Relaxed crystal structures

ZnTa2N3 (Cm), relaxed in r2SCAN:
{"group": "Cm", "cell": {"a": 5.206, "b": 9, "c": 5.614, "beta": 108.02}, "sites": [["Ta", "2a", 0.995, 0, 0.985], ["Zn", "4b", 1.0056, 0.3332, 1.0135], ["Ta", "2a", 0.1764, 0, 0.5176], ["Ta", "4b", 0.1714, 0.3323, 0.5123], ["N", "2a", 0.4098, 0, 0.2578], ["N", "4b", 0.4266, 0.3407, 0.2585], ["N", "2a", 0.5943, 0, 0.7687], ["N", "4b", 0.5895, 0.3331, 0.7695]]}

ZnW3N5 (Cm), relaxed in r2SCAN:
{"group": "Cm", "cell": {"a": 4.998, "b": 14.458, "c": 5.533, "beta": 108.96}, "sites": [["W", "2a", 0.993, 0, 0.98], ["Zn", "4b", 1.0011, 0.2135, 0.9969], ["W", "2a", 0.1788, 0, 0.5126], ["W", "4b", 0.173, 0.1986, 0.5053], ["W", "4b", 0.1622, 0.3996, 0.486], ["N", "2a", 0.3992, 0, 0.249], ["N", "4b", 0.4146, 0.2016, 0.2614], ["N", "4b", 0.424, 0.4053, 0.251], ["N", "2a", 0.5977, 0, 0.7412], ["N", "4b", 0.5942, 0.2, 0.736], ["N", "4b", 0.5835, 0.4017, 0.7533]]}

Zn3W5N8 (R3m), relaxed in r2SCAN:
{"group": "R3m", "cell": {"a": 5.776, "c": 16.798}, "sites": [["W", "3a", 0, 0, 0.997], ["Zn", "9b", 0.5002, 0.4998, 0.9956], ["W", "3a", 0, 0, 0.1656], ["W", "9b", 0.498, 0.502, 0.1616], ["N", "9b", 0.8363, 0.1637, 0.0846], ["N", "9b", 0.8305, 0.1695, 0.2405], ["N", "3a", 0, 0, 0.416], ["N", "3a", 0, 0, 0.5754]]}
